Relaxed structures from a DFT study of Si on Nb's site paired with one Nb vacancy in NbSi2 (P6222)

They can include metastable forms and reference structures, such as a clean host or a free molecule. Learned potentials proposed many of the starting structures, and made any amorphous part.

A periodic cell (Nb52Si109), relaxed in r2SCAN:
161
Lattice="0 0 13.1637 14.3827 0 0 7.1914 12.4558 0" pbc="T T T"
Si 5.942 0.669 1.091
Si 10.714 0.656 1.091
Nb 3.63 2.106 1.074
Nb 8.38 2.069 1.096
Si 13.872 2.351 1.131
Si 10.849 3.424 1.069
Si 6.063 3.494 1.098
Si 15.882 3.633 1.102
Si 8.353 4.799 1.089
Si 3.632 4.872 1.101
Si 13.142 4.861 1.11
Nb 6.015 6.244 1.096
Nb 10.806 6.19 1.097
Nb 15.609 6.251 1.096
Si 8.453 7.646 1.099
Si 13.249 7.641 1.096
Si 18.044 7.664 1.093
Si 5.943 8.99 1.103
Si 10.719 8.97 1.105
Si 15.516 8.976 1.102
Nb 8.375 10.401 1.076
Nb 13.16 10.384 1.108
Nb 17.963 10.38 1.092
Si 15.642 11.803 1.093
Si 20.367 11.814 1.11
Si 10.742 11.812 1.168
Si 1.41 0.614 1.256
Si 12.052 2.689 3.247
Si 4.742 1.264 3.28
Si 9.587 1.298 3.287
Si 14.42 1.272 3.315
Si 2.444 2.79 3.314
Si 7.18 2.814 3.285
Nb 9.61 4.121 3.275
Nb 14.413 4.114 3.252
Nb 4.814 4.161 3.302
Si 12.011 5.438 3.293
Si 16.802 5.448 3.289
Si 7.206 5.457 3.287
Si 4.809 6.993 3.293
Si 9.593 6.992 3.288
Si 14.386 6.981 3.286
Nb 7.198 8.296 3.293
Nb 11.989 8.285 3.282
Nb 16.783 8.305 3.29
Si 9.592 9.633 3.294
Si 14.362 9.628 3.297
Si 19.197 9.637 3.284
Si 16.774 11.14 3.288
Si 7.229 11.167 3.273
Si 11.916 11.183 3.312
Nb 14.357 12.446 3.291
Nb 19.177 12.443 3.326
Si 3.514 0.636 5.408
Si 8.485 11.826 5.391
Si 8.437 0.653 5.485
Si 13.23 0.659 5.515
Nb 5.972 2.069 5.473
Nb 10.78 2.069 5.484
Nb 15.584 2.09 5.509
Si 3.541 3.491 5.484
Si 8.327 3.484 5.472
Si 13.126 3.484 5.463
Si 6.056 4.811 5.487
Si 10.852 4.79 5.475
Si 15.638 4.805 5.47
Nb 3.599 6.236 5.482
Nb 8.398 6.217 5.479
Nb 13.185 6.221 5.478
Si 5.946 7.647 5.484
Si 10.734 7.638 5.477
Si 15.524 7.643 5.48
Si 8.457 8.968 5.481
Si 13.234 8.959 5.482
Si 18.052 8.969 5.48
Nb 6.021 10.381 5.479
Nb 10.787 10.364 5.512
Nb 15.58 10.374 5.484
Si 13.12 11.788 5.493
Si 17.916 11.791 5.491
Si 1.134 0.649 7.673
Si 5.912 0.657 7.673
Si 10.723 0.657 7.676
Nb 3.593 2.076 7.679
Nb 8.378 2.073 7.672
Nb 13.187 2.079 7.682
Si 6.044 3.487 7.673
Si 10.849 3.486 7.673
Si 15.643 3.493 7.687
Si 3.535 4.809 7.673
Si 8.327 4.806 7.671
Si 13.129 4.802 7.672
Nb 5.992 6.228 7.677
Nb 10.785 6.22 7.673
Nb 15.58 6.227 7.675
Si 8.445 7.644 7.673
Si 13.24 7.64 7.677
Si 18.04 7.65 7.677
Si 5.939 8.969 7.675
Si 10.725 8.96 7.684
Si 15.517 8.958 7.676
Nb 8.384 10.385 7.678
Nb 13.18 10.377 7.683
Nb 17.981 10.38 7.678
Si 10.842 11.812 7.671
Si 15.636 11.795 7.676
Si 20.448 11.802 7.676
Nb 2.392 0.003 9.878
Si 4.779 1.316 9.878
Si 9.574 1.31 9.859
Si 14.386 1.318 9.888
Si 2.385 2.828 9.886
Si 7.187 2.836 9.864
Si 11.971 2.83 9.85
Nb 4.794 4.153 9.871
Nb 9.584 4.155 9.861
Nb 14.38 4.154 9.875
Si 7.193 5.471 9.869
Si 11.988 5.458 9.869
Si 16.786 5.471 9.865
Si 4.799 6.998 9.866
Si 9.586 6.994 9.869
Si 14.38 6.983 9.87
Nb 7.193 8.316 9.872
Nb 11.984 8.297 9.874
Nb 16.78 8.305 9.869
Si 9.588 9.634 9.874
Si 14.377 9.617 9.872
Si 19.181 9.631 9.873
Si 11.968 11.14 9.868
Si 16.771 11.134 9.87
Si 7.194 11.159 9.889
Nb 14.372 12.452 9.869
Nb 19.17 12.453 9.863
Nb 10.764 2.064 12.022
Si 15.648 4.845 12.049
Si 3.658 0.648 12.082
Si 8.435 0.655 12.065
Si 13.15 0.771 12.117
Nb 5.992 2.079 12.059
Nb 15.551 2.116 12.121
Si 13.105 3.419 12.077
Si 3.543 3.511 12.062
Si 8.328 3.492 12.061
Si 6.057 4.819 12.061
Si 10.83 4.803 12.056
Nb 3.608 6.246 12.057
Nb 8.388 6.234 12.065
Nb 13.184 6.212 12.065
Si 10.729 7.645 12.071
Si 5.937 7.667 12.066
Si 15.519 7.653 12.061
Si 8.444 8.977 12.061
Si 13.233 8.963 12.07
Si 18.036 8.975 12.061
Nb 10.78 10.388 12.074
Nb 15.563 10.378 12.065
Nb 20.361 10.416 12.076
Si 13.107 11.796 12.068
Si 17.902 11.802 12.059
Si 8.318 11.864 12.088

A periodic cell (Nb52Si109), relaxed in r2SCAN:
161
Lattice="0 0 13.1637 14.3827 0 0 7.1914 12.4558 0" pbc="T T T"
Si 13.247 4.959 0.962
Si 13.192 7.49 1.018
Si 10.48 0.517 1.096
Si 5.915 0.643 1.092
Si 1.153 0.722 1.066
Si 12.525 1.723 1.113
Nb 3.613 2.079 1.096
Nb 8.351 2.055 1.094
Si 6.04 3.49 1.093
Si 10.727 3.528 1.072
Si 15.635 3.5 1.085
Si 3.532 4.801 1.092
Si 8.325 4.806 1.096
Nb 5.996 6.23 1.095
Nb 10.789 6.205 1.11
Nb 15.611 6.225 1.119
Si 18.026 7.635 1.095
Si 8.448 7.651 1.09
Si 10.734 8.945 1.081
Si 15.516 8.938 1.095
Si 5.92 8.963 1.091
Nb 13.156 10.341 1.081
Nb 8.371 10.416 1.093
Nb 17.949 10.362 1.097
Si 15.535 11.732 1.097
Si 20.418 11.724 1.115
Si 10.822 11.803 1.086
Nb 2.379 0.026 3.275
Nb 11.959 0.048 3.251
Si 4.79 1.322 3.293
Si 9.543 1.325 3.313
Si 14.351 1.454 3.255
Si 7.19 2.84 3.295
Si 12.069 2.839 3.285
Si 2.402 2.855 3.285
Nb 9.601 4.143 3.297
Nb 4.808 4.162 3.293
Nb 14.405 4.168 3.324
Si 7.198 5.47 3.293
Si 12.021 5.458 3.269
Si 16.788 5.474 3.294
Si 4.799 6.991 3.291
Si 9.595 6.987 3.292
Si 14.375 6.994 3.28
Nb 7.191 8.314 3.284
Nb 11.986 8.304 3.282
Nb 16.781 8.308 3.294
Si 9.588 9.63 3.283
Si 14.367 9.604 3.287
Si 19.173 9.621 3.288
Si 11.972 11.137 3.28
Si 16.759 11.138 3.289
Si 7.175 11.171 3.299
Nb 14.362 12.446 3.295
Si 3.647 0.662 5.477
Si 8.438 0.657 5.49
Si 13.249 0.667 5.466
Nb 1.21 2.082 5.492
Nb 5.992 2.079 5.486
Nb 10.79 2.081 5.479
Si 3.543 3.503 5.483
Si 8.337 3.495 5.49
Si 13.15 3.513 5.514
Si 6.059 4.813 5.489
Si 10.863 4.812 5.479
Si 15.645 4.82 5.488
Nb 3.605 6.235 5.484
Nb 8.399 6.227 5.481
Nb 13.186 6.232 5.486
Si 10.737 7.645 5.483
Si 15.518 7.641 5.479
Si 5.939 7.654 5.482
Si 8.449 8.963 5.48
Si 13.235 8.952 5.485
Si 18.038 8.967 5.486
Nb 10.78 10.385 5.479
Nb 15.579 10.38 5.483
Nb 20.378 10.388 5.481
Si 8.328 11.816 5.478
Si 13.116 11.798 5.482
Si 17.924 11.807 5.475
Si 1.139 0.664 7.675
Si 5.935 0.657 7.678
Si 10.733 0.663 7.679
Nb 3.604 2.077 7.673
Nb 8.401 2.08 7.682
Nb 13.184 2.079 7.678
Si 6.063 3.497 7.677
Si 10.862 3.502 7.688
Si 15.646 3.504 7.672
Si 3.542 4.814 7.681
Si 8.347 4.814 7.684
Si 13.115 4.818 7.691
Nb 5.997 6.232 7.676
Nb 10.792 6.226 7.682
Nb 15.585 6.236 7.679
Si 8.449 7.649 7.68
Si 13.258 7.644 7.686
Si 18.031 7.651 7.681
Si 5.933 8.969 7.676
Si 10.729 8.965 7.668
Si 15.517 8.951 7.68
Nb 8.386 10.387 7.672
Nb 13.185 10.381 7.669
Nb 17.976 10.383 7.676
Si 10.847 11.8 7.671
Si 15.643 11.801 7.676
Si 20.429 11.811 7.674
Si 14.402 1.336 9.849
Nb 14.404 4.151 9.841
Nb 11.972 8.312 9.841
Nb 2.402 0 9.863
Nb 7.195 0.006 9.869
Nb 11.986 0.005 9.882
Si 4.8 1.32 9.869
Si 9.602 1.324 9.879
Si 2.414 2.844 9.865
Si 7.21 2.844 9.876
Si 12.008 2.856 9.895
Nb 4.811 4.154 9.871
Nb 9.61 4.175 9.887
Si 7.2 5.477 9.871
Si 16.777 5.472 9.877
Si 14.295 6.875 9.949
Si 4.798 6.987 9.867
Si 9.6 6.988 9.877
Nb 7.186 8.317 9.874
Nb 16.765 8.285 9.88
Si 9.587 9.623 9.87
Si 14.371 9.614 9.859
Si 19.166 9.618 9.874
Si 11.984 11.134 9.868
Si 16.77 11.131 9.863
Si 7.186 11.155 9.87
Si 12.096 5.587 9.967
Nb 1.235 2.086 12.026
Si 13.244 8.865 12.046
Si 17.903 11.76 12.046
Si 8.443 0.637 12.066
Si 3.654 0.661 12.061
Si 13.274 0.766 12.068
Nb 6 2.073 12.063
Nb 10.818 2.053 12.103
Si 3.535 3.511 12.066
Si 8.351 3.502 12.075
Si 13.251 3.474 12.14
Si 6.058 4.815 12.063
Si 10.908 4.816 12.074
Si 15.633 4.825 12.062
Nb 3.612 6.231 12.058
Nb 8.391 6.228 12.064
Si 10.748 7.635 12.059
Si 15.457 7.604 12.073
Si 5.934 7.652 12.062
Si 8.461 8.96 12.065
Si 18.015 8.95 12.067
Nb 15.559 10.346 12.056
Nb 10.782 10.381 12.065
Nb 20.37 10.403 12.063
Si 8.35 11.81 12.059
Si 13.121 11.768 12.054

A periodic cell (Nb52Si109), relaxed in r2SCAN:
161
Lattice="0 0 13.1637 14.3827 0 0 7.1914 12.4558 0" pbc="T T T"
Si 1.339 0.62 1.048
Si 5.858 0.697 1.084
Si 10.716 0.654 1.096
Nb 8.381 2.071 1.105
Si 13.943 2.431 1.085
Si 10.854 3.431 1.076
Si 6.048 3.491 1.101
Si 16.048 3.562 1.067
Si 3.661 4.834 1.116
Si 8.34 4.793 1.092
Si 13.158 4.865 1.108
Nb 6.027 6.248 1.094
Nb 10.808 6.197 1.097
Nb 15.62 6.223 1.096
Si 13.263 7.645 1.094
Si 18.044 7.641 1.099
Si 8.457 7.651 1.097
Si 5.938 8.985 1.102
Si 10.728 8.982 1.102
Si 15.526 8.963 1.097
Nb 8.36 10.401 1.089
Nb 13.173 10.393 1.096
Nb 17.966 10.376 1.094
Si 15.626 11.809 1.09
Si 20.395 11.848 1.121
Si 10.872 11.88 1.119
Si 4.72 1.437 3.212
Si 2.538 2.713 3.242
Si 12.018 2.698 3.247
Nb 14.438 4.082 3.227
Nb 2.37 0.003 3.318
Nb 7.165 0.015 3.278
Si 9.584 1.309 3.291
Si 14.316 1.308 3.281
Si 7.19 2.833 3.29
Nb 9.62 4.127 3.276
Nb 4.838 4.17 3.334
Si 12.019 5.427 3.294
Si 7.218 5.464 3.286
Si 16.814 5.47 3.293
Si 4.807 6.987 3.295
Si 9.599 6.975 3.29
Si 14.392 6.98 3.289
Nb 7.198 8.301 3.288
Nb 11.991 8.293 3.283
Nb 16.779 8.301 3.289
Si 9.59 9.629 3.287
Si 14.379 9.623 3.293
Si 19.173 9.621 3.292
Si 7.172 11.128 3.287
Si 11.975 11.141 3.301
Si 16.757 11.141 3.283
Nb 19.149 12.44 3.329
Si 13.227 0.65 5.504
Si 3.668 0.664 5.476
Si 8.433 0.655 5.479
Nb 1.201 2.074 5.469
Nb 5.996 2.074 5.485
Nb 10.781 2.071 5.489
Si 3.537 3.493 5.481
Si 8.341 3.492 5.476
Si 13.132 3.485 5.454
Si 6.068 4.811 5.495
Si 10.855 4.795 5.479
Si 15.643 4.788 5.466
Nb 3.596 6.23 5.49
Nb 8.403 6.227 5.485
Nb 13.19 6.215 5.477
Si 5.941 7.647 5.488
Si 10.736 7.645 5.481
Si 15.526 7.641 5.484
Si 8.45 8.96 5.486
Si 13.239 8.957 5.482
Si 18.036 8.959 5.486
Nb 5.993 10.373 5.491
Nb 10.784 10.382 5.488
Nb 15.572 10.377 5.484
Si 8.325 11.805 5.492
Si 13.118 11.809 5.484
Si 17.906 11.789 5.492
Si 1.142 0.668 7.68
Si 5.923 0.665 7.683
Si 10.721 0.654 7.675
Nb 3.592 2.078 7.679
Nb 8.386 2.075 7.676
Nb 13.188 2.077 7.674
Si 6.047 3.493 7.678
Si 10.849 3.49 7.673
Si 15.646 3.485 7.679
Si 3.54 4.8 7.674
Si 8.327 4.808 7.674
Si 13.131 4.799 7.669
Nb 5.996 6.229 7.68
Nb 10.788 6.225 7.674
Nb 15.583 6.221 7.675
Si 8.448 7.646 7.68
Si 13.241 7.64 7.676
Si 18.038 7.644 7.681
Si 5.933 8.96 7.683
Si 10.731 8.963 7.682
Si 15.52 8.957 7.678
Nb 8.388 10.381 7.682
Nb 13.18 10.378 7.678
Nb 17.974 10.376 7.68
Si 10.838 11.807 7.676
Si 15.635 11.796 7.675
Si 20.435 11.803 7.677
Si 11.97 2.825 9.842
Nb 2.393 0.002 9.881
Si 4.781 1.313 9.879
Si 9.578 1.311 9.861
Si 14.374 1.31 9.876
Si 7.186 2.837 9.865
Si 2.407 2.85 9.887
Nb 14.381 4.147 9.873
Nb 4.795 4.157 9.873
Nb 9.589 4.154 9.862
Si 7.197 5.472 9.874
Si 11.992 5.455 9.869
Si 16.796 5.462 9.872
Si 4.798 6.987 9.872
Si 9.59 6.991 9.87
Si 14.382 6.98 9.87
Nb 7.193 8.315 9.873
Nb 11.985 8.303 9.876
Nb 16.782 8.299 9.871
Si 9.593 9.634 9.879
Si 14.38 9.617 9.868
Si 19.177 9.627 9.876
Si 7.175 11.149 9.876
Si 16.769 11.135 9.871
Si 11.973 11.154 9.879
Nb 19.165 12.448 9.861
Nb 14.375 12.454 9.866
Nb 5.996 2.087 12.043
Nb 10.769 2.067 12.028
Si 15.648 4.84 12.043
Si 8.43 0.659 12.07
Si 13.14 0.753 12.099
Nb 15.56 2.106 12.069
Si 13.096 3.421 12.074
Si 8.336 3.492 12.068
Si 6.062 4.812 12.068
Si 10.827 4.807 12.057
Nb 3.619 6.22 12.066
Nb 8.399 6.237 12.068
Nb 13.188 6.209 12.066
Si 15.528 7.641 12.059
Si 5.941 7.661 12.067
Si 10.733 7.657 12.072
Si 8.44 8.973 12.065
Si 13.238 8.959 12.062
Si 18.036 8.957 12.067
Nb 10.773 10.408 12.081
Nb 15.571 10.373 12.065
Nb 20.358 10.41 12.082
Si 8.318 11.822 12.053
Si 13.131 11.802 12.061
Si 17.904 11.8 12.064
Si 3.598 0.8 12.151
Si 3.609 3.381 12.152

A periodic cell (Nb52Si109), relaxed in r2SCAN:
161
Lattice="0 0 13.1637 14.3827 0 0 7.1914 12.4558 0" pbc="T T T"
Si 1.22 0.638 1.076
Si 5.947 0.661 1.098
Si 10.728 0.652 1.095
Nb 3.631 2.093 1.098
Nb 8.379 2.068 1.095
Si 10.833 3.435 1.062
Si 6.059 3.493 1.103
Si 15.886 3.624 1.12
Si 8.348 4.801 1.089
Si 3.629 4.853 1.099
Si 13.14 4.899 1.114
Nb 6.009 6.236 1.096
Nb 10.798 6.202 1.095
Nb 15.612 6.249 1.092
Si 13.253 7.647 1.093
Si 8.448 7.651 1.096
Si 18.044 7.659 1.093
Si 5.935 8.986 1.1
Si 10.723 8.961 1.095
Si 15.532 8.968 1.096
Nb 8.369 10.415 1.087
Nb 13.184 10.377 1.095
Nb 17.97 10.377 1.092
Si 10.858 11.81 1.09
Si 15.65 11.801 1.096
Si 20.378 11.852 1.115
Si 13.819 2.413 1.19
Si 12.035 2.712 3.248
Nb 14.398 4.122 3.232
Nb 2.398 0.005 3.272
Nb 11.978 0.01 3.336
Si 4.79 1.312 3.3
Si 9.586 1.307 3.289
Si 7.197 2.821 3.293
Nb 4.795 4.134 3.31
Nb 9.607 4.126 3.274
Si 11.995 5.445 3.304
Si 7.195 5.451 3.292
Si 16.794 5.47 3.284
Si 4.801 6.986 3.291
Si 9.588 6.979 3.289
Si 14.387 6.984 3.288
Nb 7.192 8.303 3.288
Nb 11.984 8.297 3.285
Nb 16.784 8.303 3.289
Si 9.585 9.631 3.29
Si 14.382 9.617 3.291
Si 19.177 9.627 3.289
Si 7.181 11.138 3.285
Si 11.986 11.138 3.298
Si 16.788 11.143 3.292
Nb 14.382 12.443 3.292
Si 2.346 2.717 3.384
Si 14.492 1.417 3.489
Si 3.644 0.66 5.493
Si 8.445 0.654 5.482
Si 13.26 0.67 5.534
Nb 5.999 2.07 5.481
Nb 10.78 2.072 5.482
Si 3.475 3.463 5.507
Si 8.338 3.488 5.476
Si 13.131 3.484 5.467
Si 15.647 4.722 5.465
Si 6.038 4.801 5.495
Si 10.862 4.785 5.479
Nb 3.587 6.209 5.485
Nb 8.394 6.225 5.481
Nb 13.181 6.22 5.483
Si 5.934 7.648 5.483
Si 10.734 7.645 5.481
Si 15.529 7.614 5.476
Si 13.237 8.95 5.483
Si 8.448 8.982 5.478
Si 18.041 8.955 5.485
Nb 6.005 10.394 5.49
Nb 10.791 10.375 5.487
Nb 15.579 10.37 5.483
Si 13.112 11.801 5.487
Si 17.928 11.795 5.494
Si 8.32 11.89 5.473
Si 1.192 0.807 7.608
Si 15.583 3.358 7.607
Si 5.931 0.653 7.673
Si 10.725 0.657 7.674
Nb 3.607 2.072 7.71
Nb 8.384 2.074 7.672
Nb 13.171 2.083 7.702
Si 6.044 3.491 7.676
Si 10.844 3.489 7.672
Si 3.54 4.802 7.685
Si 8.326 4.811 7.671
Si 13.133 4.79 7.67
Nb 5.993 6.232 7.676
Nb 10.779 6.227 7.672
Nb 15.57 6.195 7.665
Si 13.236 7.634 7.675
Si 18.034 7.639 7.68
Si 8.445 7.659 7.671
Si 15.516 8.938 7.671
Si 5.936 8.965 7.681
Si 10.731 8.964 7.676
Nb 8.395 10.406 7.667
Nb 13.184 10.37 7.674
Nb 17.973 10.371 7.677
Si 10.836 11.806 7.673
Si 15.637 11.792 7.675
Si 20.425 11.806 7.686
Nb 2.388 0.003 9.871
Si 4.79 1.316 9.878
Si 9.573 1.31 9.86
Si 14.384 1.309 9.879
Si 2.374 2.842 9.877
Si 7.188 2.832 9.868
Si 11.971 2.83 9.855
Nb 4.794 4.15 9.878
Nb 9.579 4.154 9.863
Nb 14.379 4.151 9.882
Si 7.19 5.47 9.869
Si 11.987 5.455 9.865
Si 16.776 5.458 9.864
Si 4.799 6.993 9.867
Si 9.583 6.992 9.868
Si 14.382 6.971 9.864
Nb 7.192 8.321 9.87
Nb 11.984 8.295 9.873
Nb 16.777 8.297 9.867
Si 9.586 9.635 9.867
Si 14.38 9.613 9.866
Si 19.176 9.629 9.874
Si 11.979 11.137 9.868
Si 16.772 11.133 9.868
Si 7.187 11.165 9.87
Nb 19.166 12.45 9.867
Nb 14.377 12.451 9.87
Nb 10.759 2.064 12.021
Si 3.647 0.665 12.067
Si 8.437 0.652 12.067
Si 13.142 0.759 12.089
Nb 5.99 2.078 12.066
Nb 15.552 2.121 12.108
Si 13.103 3.406 12.098
Si 3.538 3.501 12.064
Si 8.327 3.493 12.061
Si 6.058 4.816 12.065
Si 10.829 4.805 12.055
Si 15.649 4.837 12.054
Nb 3.607 6.24 12.058
Nb 8.388 6.235 12.065
Nb 13.185 6.206 12.063
Si 10.728 7.645 12.064
Si 15.52 7.648 12.056
Si 5.936 7.665 12.066
Si 8.439 8.974 12.062
Si 13.24 8.954 12.062
Si 18.032 8.97 12.06
Nb 10.779 10.384 12.069
Nb 15.569 10.376 12.063
Nb 20.364 10.411 12.076
Si 8.319 11.837 12.057
Si 13.117 11.798 12.063
Si 17.903 11.802 12.064

A periodic cell (Nb52Si109), relaxed in r2SCAN:
161
Lattice="0 0 13.1637 14.3827 0 0 7.1914 12.4558 0" pbc="T T T"
Si 10.479 0.524 1.099
Si 1.136 0.72 1.074
Si 5.915 0.651 1.097
Si 12.494 1.76 1.094
Nb 3.6 2.08 1.097
Nb 8.35 2.058 1.09
Si 6.056 3.501 1.093
Si 15.61 3.5 1.084
Si 10.807 3.699 1.081
Si 3.518 4.804 1.094
Si 8.347 4.809 1.095
Si 13.097 4.811 1.106
Nb 5.99 6.226 1.099
Nb 15.587 6.227 1.098
Si 8.522 7.613 1.086
Si 13.202 7.587 1.106
Si 18.034 7.635 1.095
Si 10.72 8.878 1.107
Si 15.491 8.934 1.092
Si 5.942 8.954 1.086
Nb 8.385 10.394 1.096
Nb 13.163 10.366 1.09
Nb 17.948 10.358 1.095
Si 15.538 11.742 1.096
Si 20.427 11.741 1.11
Si 10.82 11.784 1.096
Si 14.347 1.456 3.247
Si 11.907 5.605 3.219
Si 9.675 6.878 3.214
Nb 2.375 0.028 3.278
Nb 7.173 0 3.296
Nb 11.962 0.036 3.251
Si 4.785 1.325 3.291
Si 9.553 1.341 3.305
Si 7.184 2.841 3.289
Si 12.049 2.837 3.288
Si 2.384 2.86 3.282
Nb 9.596 4.14 3.307
Nb 4.796 4.159 3.287
Nb 14.381 4.191 3.312
Si 7.211 5.471 3.282
Si 16.788 5.48 3.286
Si 4.799 6.987 3.287
Si 14.371 6.992 3.286
Nb 7.205 8.296 3.276
Nb 11.991 8.322 3.318
Nb 16.784 8.31 3.285
Si 9.591 9.633 3.294
Si 14.375 9.619 3.289
Si 19.187 9.615 3.28
Si 11.969 11.143 3.286
Si 16.76 11.141 3.287
Si 7.177 11.165 3.3
Si 3.647 0.66 5.478
Si 8.443 0.659 5.487
Si 13.249 0.667 5.464
Nb 1.203 2.084 5.489
Nb 5.992 2.076 5.483
Nb 10.795 2.075 5.483
Si 3.541 3.499 5.481
Si 8.339 3.498 5.49
Si 13.134 3.519 5.503
Si 6.057 4.813 5.48
Si 10.867 4.81 5.476
Si 15.639 4.82 5.485
Nb 3.601 6.234 5.482
Nb 8.396 6.231 5.481
Nb 13.181 6.235 5.492
Si 10.715 7.645 5.476
Si 15.525 7.65 5.481
Si 5.947 7.651 5.477
Si 8.451 8.953 5.477
Si 13.239 8.962 5.492
Si 18.039 8.968 5.48
Nb 5.997 10.382 5.479
Nb 10.78 10.386 5.489
Nb 15.583 10.384 5.485
Si 8.328 11.813 5.479
Si 13.119 11.799 5.488
Si 17.927 11.807 5.473
Si 1.141 0.664 7.675
Si 5.937 0.659 7.678
Si 10.73 0.662 7.681
Nb 3.603 2.079 7.673
Nb 8.396 2.076 7.681
Nb 13.183 2.078 7.678
Si 6.064 3.498 7.676
Si 10.848 3.495 7.679
Si 15.646 3.5 7.672
Si 3.54 4.813 7.674
Si 8.342 4.813 7.678
Si 13.124 4.815 7.683
Nb 5.997 6.231 7.675
Nb 10.79 6.229 7.682
Nb 15.586 6.232 7.678
Si 8.456 7.64 7.682
Si 13.241 7.645 7.682
Si 18.042 7.651 7.675
Si 5.936 8.965 7.672
Si 10.736 8.955 7.674
Si 15.519 8.961 7.678
Nb 8.393 10.383 7.673
Nb 13.187 10.382 7.679
Nb 17.98 10.385 7.674
Si 10.852 11.799 7.676
Si 15.646 11.803 7.678
Si 20.43 11.807 7.671
Si 14.402 1.323 9.846
Nb 7.193 0 9.871
Nb 11.988 0.007 9.878
Si 4.798 1.315 9.869
Si 9.605 1.327 9.886
Si 2.41 2.84 9.86
Si 7.197 2.835 9.878
Si 11.989 2.855 9.904
Nb 4.8 4.154 9.867
Nb 9.595 4.153 9.875
Nb 14.393 4.151 9.858
Si 11.99 5.445 9.883
Si 7.2 5.47 9.865
Si 16.789 5.472 9.868
Si 4.797 6.99 9.866
Si 9.599 6.995 9.884
Si 14.379 6.98 9.871
Nb 7.191 8.312 9.865
Nb 11.982 8.296 9.875
Nb 16.782 8.302 9.869
Si 9.599 9.607 9.873
Si 14.378 9.611 9.873
Si 19.181 9.624 9.869
Si 7.19 11.149 9.867
Si 11.983 11.127 9.875
Si 16.776 11.137 9.867
Nb 9.597 12.447 9.861
Nb 1.231 2.075 12.019
Nb 8.375 6.224 12.042
Si 17.909 11.773 12.047
Si 3.658 0.643 12.067
Si 8.435 0.642 12.067
Si 13.271 0.729 12.075
Nb 5.993 2.068 12.068
Nb 10.802 2.062 12.13
Si 13.245 3.385 12.112
Si 3.549 3.494 12.066
Si 8.342 3.502 12.076
Si 6.052 4.808 12.067
Si 15.651 4.805 12.064
Si 10.784 4.947 12.12
Nb 3.607 6.229 12.064
Nb 13.212 6.196 12.05
Si 10.793 7.504 12.147
Si 5.944 7.649 12.065
Si 15.528 7.636 12.066
Si 13.235 8.925 12.078
Si 8.443 8.958 12.062
Si 18.039 8.958 12.061
Nb 10.797 10.349 12.076
Nb 15.575 10.367 12.06
Nb 20.375 10.402 12.063
Si 8.354 11.794 12.053
Si 13.122 11.784 12.063
